Relaxed structures: Fd-3m C(111) on Cmce P(010)

11 cells of C(111) on 4 of P(010), with [2-31] along [100]; the film is strained by +1.5% and −3.7% in the plane and +0.2% along its normal. The learned potential PET-MAD placed the film on the substrate, for up to three pairs of terminations. DFT then relaxed up to 6 Å on each side of the interface, with the rest of the substrate held and the rest of the film rigid, and the same atoms of each slab alone.

The interface (C154H11P80), relaxed in r2SCAN+rVV10:
245
Lattice="6.5743 0 0 0 8.9673 0 0 0 53.76" pbc="T T F"
P 3.279 0.436 7.053
P 6.566 0.436 7.053
P 1.636 1.893 7.06
P 4.923 1.893 7.06
P 3.279 4.92 7.053
P 6.566 4.92 7.053
P 1.636 6.376 7.06
P 4.923 6.376 7.06
P 1.636 2.674 9.15
P 4.923 2.674 9.15
P 3.278 4.137 9.145
P 6.565 4.137 9.145
P 1.636 7.158 9.15
P 4.923 7.158 9.15
P 3.278 8.621 9.145
P 6.565 8.621 9.145
P 1.644 0.387 12.365
P 4.931 0.387 12.365
P 0 1.855 12.365
P 3.287 1.855 12.365
P 1.644 4.871 12.365
P 4.931 4.871 12.365
P 0 6.339 12.365
P 3.287 6.339 12.365
P 0 2.629 14.476
P 3.287 2.629 14.476
P 1.644 4.097 14.476
P 4.931 4.097 14.476
P 0 7.112 14.476
P 3.287 7.112 14.476
P 1.644 8.58 14.476
P 4.931 8.58 14.476
P 0 0.387 17.695
P 3.287 0.387 17.695
P 1.644 1.855 17.695
P 4.931 1.855 17.695
P 0 4.871 17.695
P 3.287 4.871 17.695
P 1.644 6.339 17.695
P 4.931 6.339 17.695
P 1.644 2.629 19.806
P 4.931 2.629 19.806
P 0 4.097 19.806
P 3.287 4.097 19.806
P 1.644 7.112 19.806
P 4.931 7.112 19.806
P 0 8.58 19.806
P 3.287 8.58 19.806
P 1.644 0.387 23.025
P 4.931 0.387 23.025
P 0 1.855 23.025
P 3.287 1.855 23.025
P 1.644 4.871 23.025
P 4.931 4.871 23.025
P 0 6.339 23.025
P 3.287 6.339 23.025
P 0 2.629 25.136
P 3.287 2.629 25.136
P 1.644 4.097 25.136
P 4.931 4.097 25.136
P 0 7.112 25.136
P 3.287 7.112 25.136
P 1.644 8.58 25.136
P 4.931 8.58 25.136
P 1.698 1.819 28.202
P 0.067 0.432 28.268
P 1.94 6.022 28.418
P 5.218 6.09 28.384
P 3.314 0.411 28.496
P 5.002 1.831 28.454
P 3.581 4.662 28.505
P 0.256 4.692 28.558
P 4.043 6.804 30.946
P 2.838 0.461 30.956
P 5.231 1.891 30.954
P 2.355 2.75 31.009
P 0.163 3.573 30.99
P 4.082 4.494 30.953
P 1.278 7.767 30.974
P 5.712 8.568 31.038
C 3.116 0.375 32.873
C 4.945 1.997 32.872
C 2.516 2.8 32.881
C 0.136 3.633 32.879
C 4.296 4.441 32.871
C 1.942 5.262 32.942
C 6.111 6.083 32.943
C 3.766 6.889 32.858
C 1.342 7.71 32.865
C 5.545 8.525 32.899
C 0.738 1.188 32.952
C 5.711 4.721 33.341
C 0.943 6.328 33.299
C 4.532 0.637 33.362
C 2.123 1.448 33.4
C 6.331 2.262 33.392
C 3.927 3.076 33.358
C 1.538 3.908 33.365
C 3.328 5.532 33.364
C 5.145 7.157 33.388
C 2.747 7.967 33.353
C 0.357 8.799 33.4
C 4.529 0.631 34.927
C 2.144 1.444 34.947
C 6.322 2.265 34.944
C 3.931 3.071 34.926
C 1.542 3.886 34.937
C 5.72 4.705 34.932
C 3.341 5.524 34.937
C 0.949 6.332 34.937
C 5.134 7.156 34.943
C 2.743 7.965 34.921
C 0.354 8.778 34.946
C 1.749 0.079 35.45
C 5.928 0.896 35.447
C 3.539 1.712 35.448
C 5.327 3.345 35.445
C 2.941 4.159 35.439
C 0.548 4.971 35.433
C 4.735 5.79 35.446
C 2.347 6.603 35.437
C 6.53 7.417 35.449
C 4.137 8.236 35.444
C 1.147 2.527 35.452
C 1.748 0.077 36.989
C 5.932 0.892 36.989
C 3.541 1.707 36.989
C 1.151 2.522 36.989
C 5.334 3.338 36.989
C 2.943 4.153 36.989
C 0.553 4.968 36.989
C 4.737 5.783 36.989
C 2.346 6.598 36.989
C 6.529 7.414 36.989
C 4.139 8.229 36.989
C 3.143 0.347 37.505
C 0.753 1.163 37.505
C 4.936 1.978 37.505
C 2.546 2.793 37.505
C 0.155 3.608 37.505
C 4.339 4.423 37.505
C 1.948 5.239 37.505
C 6.132 6.054 37.505
C 3.741 6.869 37.505
C 1.35 7.684 37.505
C 5.534 8.499 37.505
C 3.143 0.349 39.048
C 0.752 1.164 39.048
C 4.936 1.979 39.048
C 2.545 2.794 39.048
C 0.154 3.609 39.048
C 4.338 4.425 39.048
C 1.947 5.24 39.048
C 6.131 6.055 39.048
C 3.74 6.87 39.048
C 1.35 7.686 39.048
C 5.533 8.501 39.048
C 4.538 0.619 39.563
C 2.147 1.434 39.563
C 6.331 2.25 39.563
C 3.94 3.065 39.563
C 1.55 3.88 39.563
C 5.733 4.695 39.563
C 3.342 5.51 39.563
C 0.952 6.326 39.563
C 5.136 7.141 39.563
C 2.745 7.956 39.563
C 0.354 8.771 39.563
C 4.537 0.62 41.107
C 2.147 1.435 41.107
C 6.33 2.251 41.107
C 3.94 3.066 41.107
C 1.549 3.881 41.107
C 5.733 4.696 41.107
C 3.342 5.512 41.107
C 0.951 6.327 41.107
C 5.135 7.142 41.107
C 2.744 7.957 41.107
C 0.354 8.772 41.107
C 1.749 0.076 41.622
C 5.932 0.891 41.622
C 3.542 1.706 41.622
C 1.151 2.521 41.622
C 5.335 3.336 41.622
C 2.944 4.152 41.622
C 0.553 4.967 41.622
C 4.737 5.782 41.622
C 2.346 6.597 41.622
C 6.53 7.412 41.622
C 4.139 8.228 41.622
C 1.753 0.071 43.16
C 5.937 0.886 43.16
C 3.546 1.701 43.16
C 1.155 2.516 43.16
C 5.339 3.331 43.16
C 2.949 4.147 43.16
C 0.558 4.962 43.16
C 4.742 5.777 43.16
C 2.351 6.592 43.16
C 6.535 7.407 43.16
C 4.144 8.223 43.16
C 3.15 0.339 43.674
C 0.759 1.155 43.674
C 4.942 1.97 43.674
C 2.552 2.785 43.674
C 0.161 3.6 43.674
C 4.345 4.415 43.674
C 1.954 5.231 43.674
C 6.138 6.046 43.674
C 3.747 6.861 43.674
C 1.357 7.676 43.674
C 5.54 8.492 43.674
C 3.154 0.335 45.216
C 0.763 1.151 45.216
C 4.947 1.966 45.216
C 2.556 2.781 45.216
C 0.165 3.596 45.216
C 4.349 4.411 45.216
C 1.958 5.227 45.216
C 6.142 6.042 45.216
C 3.751 6.857 45.216
C 1.361 7.672 45.216
C 5.544 8.488 45.216
C 4.552 0.602 45.702
C 2.162 1.417 45.702
C 6.345 2.232 45.702
C 3.955 3.047 45.702
C 1.564 3.862 45.702
C 5.748 4.678 45.702
C 3.357 5.493 45.702
C 0.966 6.308 45.702
C 5.15 7.123 45.702
C 2.759 7.939 45.702
C 0.369 8.754 45.702
H 4.556 0.599 46.801
H 2.165 1.414 46.801
H 6.349 2.229 46.801
H 3.958 3.044 46.801
H 1.567 3.859 46.801
H 5.751 4.675 46.801
H 3.36 5.49 46.801
H 0.97 6.305 46.801
H 5.153 7.12 46.801
H 2.763 7.935 46.801
H 0.372 8.751 46.801
